Relaxed surfaces of Ba2Ag8Pd3Cd6 (R-3m)

Miller indices refer to the conventional cell with roughly a = 9.8 Å, c = 14.4 Å. A slab's termination, or an adsorbate's site, needn't be the most stable one. Unless it was free, the lattice is the bulk crystal's, which may come from another functional.

A (10-11) slab with O added as an adsorbate (16 Ag, 4 Ba, 12 Cd, 1 O and 6 Pd atoms), relaxed in RPBE with the first 23 atoms held:
39
Lattice="7.6343 0 0 1.8957 15.1506 0 0 0 23.3289" pbc="T T F"
Pd 1.235 7.855 7.099
Ba 6.395 5.645 7.74
Ba 7.188 13.093 7.807
Cd 5.869 1.665 7.861
Cd 2.412 5.509 7.857
Cd 6.665 9.255 7.9
Cd 3.298 13.157 7.9
Ag 2.846 0.558 8.278
Ag 0.93 2.75 8.31
Ag 3.793 8.154 8.316
Ag 1.86 10.372 8.264
Cd 3.755 3.311 9.384
Cd 4.653 10.849 9.458
Ag 0.004 0.002 9.598
Ag 8.557 7.581 9.84
Pd 4.798 0.833 10.354
Ag 6.582 3.11 10.409
Pd 1.422 4.624 10.414
Ag 3.896 6.138 10.42
Ag 7.539 10.661 10.416
Pd 2.37 12.2 10.414
Ag 4.834 13.738 10.413
Pd 5.68 8.415 10.475
Ag 1.907 1.659 10.984
Ag 2.804 9.236 11.196
Cd 7.717 13.546 11.338
Cd 6.712 5.958 11.449
Ag 6.688 1.103 12.499
Ag 1.94 6.501 12.479
Ag 2.876 14.072 12.51
Ag 7.711 8.713 12.574
Cd 3.829 0.042 12.923
Cd 1.565 11.299 12.915
Cd 8.077 3.75 12.952
Ba 4.072 3.636 13.073
Cd 4.522 7.565 13.066
Ba 5.306 11.193 13.353
Pd 1.607 1.406 13.732
O 5.854 9.051 13.894

A (10-11) slab with O added as an adsorbate (16 Ag, 4 Ba, 12 Cd, 1 O and 6 Pd atoms), relaxed in RPBE with the first 23 atoms held:
39
Lattice="7.6343 0 0 1.8957 15.1506 0 0 0 23.3289" pbc="T T F"
Pd 1.235 7.855 7.099
Ba 6.395 5.645 7.74
Ba 7.188 13.093 7.807
Cd 5.869 1.665 7.861
Cd 2.412 5.509 7.857
Cd 6.665 9.255 7.9
Cd 3.298 13.157 7.9
Ag 2.846 0.558 8.278
Ag 0.93 2.75 8.31
Ag 3.793 8.154 8.316
Ag 1.86 10.372 8.264
Cd 3.755 3.311 9.384
Cd 4.653 10.849 9.458
Ag 0.004 0.002 9.598
Ag 8.557 7.581 9.84
Pd 4.798 0.833 10.354
Ag 6.582 3.11 10.409
Pd 1.422 4.624 10.414
Ag 3.896 6.138 10.42
Ag 7.539 10.661 10.416
Pd 2.37 12.2 10.414
Ag 4.834 13.738 10.413
Pd 5.68 8.415 10.475
Ag 1.912 1.644 10.978
Ag 2.794 9.325 11.224
Cd 7.727 13.561 11.308
Cd 6.728 5.971 11.474
Ag 6.705 1.085 12.483
Ag 1.89 6.486 12.491
Ag 7.613 8.641 12.559
Ag 2.896 14.029 12.558
Cd 3.826 0.008 12.916
Cd 4.517 7.593 12.917
Cd 8.077 3.735 12.954
Cd 1.559 11.423 12.991
Ba 4.083 3.608 13.08
Ba 5.393 11.239 13.407
Pd 1.622 1.397 13.727
O 7.492 10.488 13.917

A (10-11) slab with O added as an adsorbate (16 Ag, 4 Ba, 12 Cd, 1 O and 6 Pd atoms), relaxed in RPBE with the first 23 atoms held:
39
Lattice="7.6343 0 0 1.8957 15.1506 0 0 0 23.3289" pbc="T T F"
Pd 1.235 7.855 7.099
Ba 6.395 5.645 7.74
Ba 7.188 13.093 7.807
Cd 5.869 1.665 7.861
Cd 2.412 5.509 7.857
Cd 6.665 9.255 7.9
Cd 3.298 13.157 7.9
Ag 2.846 0.558 8.278
Ag 0.93 2.75 8.31
Ag 3.793 8.154 8.316
Ag 1.86 10.372 8.264
Cd 3.755 3.311 9.384
Cd 4.653 10.849 9.458
Ag 0.004 0.002 9.598
Ag 8.557 7.581 9.84
Pd 4.798 0.833 10.354
Ag 6.582 3.11 10.409
Pd 1.422 4.624 10.414
Ag 3.896 6.138 10.42
Ag 7.539 10.661 10.416
Pd 2.37 12.2 10.414
Ag 4.834 13.738 10.413
Pd 5.68 8.415 10.475
Ag 1.958 1.604 10.957
Cd 7.671 13.525 11.204
Ag 2.731 9.35 11.279
Cd 6.73 5.942 11.451
Ag 6.781 1.109 12.456
Ag 1.909 6.505 12.496
Ag 7.651 8.709 12.523
Ag 2.914 14.064 12.493
Cd 0.518 3.709 12.948
Cd 4.579 7.603 12.925
Cd 8.954 11.468 13.025
Ba 4.136 3.528 13.066
Cd 5.944 15.055 13.184
Ba 5.179 11.364 13.265
O 6.912 12.924 13.326
Pd 1.758 1.362 13.678

A (10-11) slab (16 Ag, 4 Ba, 12 Cd and 6 Pd atoms), relaxed in RPBE with the first 23 atoms held:
38
Lattice="7.6343 0 0 1.8957 15.1506 0 0 0 23.3289" pbc="T T F"
Pd 1.235 7.855 7.099
Ba 6.395 5.645 7.74
Ba 7.188 13.093 7.807
Cd 5.869 1.665 7.861
Cd 2.412 5.509 7.857
Cd 6.665 9.255 7.9
Cd 3.298 13.157 7.9
Ag 2.846 0.558 8.278
Ag 0.93 2.75 8.31
Ag 3.793 8.154 8.316
Ag 1.86 10.372 8.264
Cd 3.755 3.311 9.384
Cd 4.653 10.849 9.458
Ag 0.004 0.002 9.598
Ag 8.557 7.581 9.84
Pd 4.798 0.833 10.354
Ag 6.582 3.11 10.409
Pd 1.422 4.624 10.414
Ag 3.896 6.138 10.42
Ag 7.539 10.661 10.416
Pd 2.37 12.2 10.414
Ag 4.834 13.738 10.413
Pd 5.68 8.415 10.475
Ag 1.917 1.661 10.985
Ag 2.837 9.251 11.222
Cd 6.734 5.945 11.449
Cd 7.731 13.56 11.365
Ag 6.698 1.09 12.497
Ag 1.913 6.503 12.507
Ag 7.641 8.69 12.532
Ag 2.882 14.031 12.549
Cd 1.441 11.242 12.913
Cd 5.717 15.143 12.928
Cd 8.085 3.735 12.958
Cd 4.601 7.59 12.955
Ba 5.178 11.309 13.01
Ba 4.088 3.599 13.081
Pd 1.614 1.387 13.727

A (10-11) slab with CO added as an adsorbate (16 Ag, 4 Ba, 1 C, 12 Cd, 1 O and 6 Pd atoms), relaxed in RPBE with the first 23 atoms held:
40
Lattice="7.6343 0 0 1.8957 15.1506 0 0 0 23.3289" pbc="T T F"
Pd 1.235 7.855 7.099
Ba 6.395 5.645 7.74
Ba 7.188 13.093 7.807
Cd 5.869 1.665 7.861
Cd 2.412 5.509 7.857
Cd 6.665 9.255 7.9
Cd 3.298 13.157 7.9
Ag 2.846 0.558 8.278
Ag 0.93 2.75 8.31
Ag 3.793 8.154 8.316
Ag 1.86 10.372 8.264
Cd 3.755 3.311 9.384
Cd 4.653 10.849 9.458
Ag 0.004 0.002 9.598
Ag 8.557 7.581 9.84
Pd 4.798 0.833 10.354
Ag 6.582 3.11 10.409
Pd 1.422 4.624 10.414
Ag 3.896 6.138 10.42
Ag 7.539 10.661 10.416
Pd 2.37 12.2 10.414
Ag 4.834 13.738 10.413
Pd 5.68 8.415 10.475
Ag 1.888 1.654 11.092
Ag 2.835 9.25 11.221
Cd 6.735 5.949 11.445
Cd 7.738 13.567 11.368
Ag 6.74 1.107 12.484
Ag 1.913 6.501 12.506
Ag 7.641 8.687 12.531
Ag 2.894 14.107 12.515
Cd 3.815 0.004 12.898
Cd 8.079 3.739 12.94
Cd 1.443 11.25 12.913
Cd 4.601 7.587 12.954
Ba 5.179 11.317 13.022
Ba 4.125 3.634 13.119
Pd 1.659 1.441 13.936
C 2.073 1.824 15.759
O 2.291 2.026 16.884
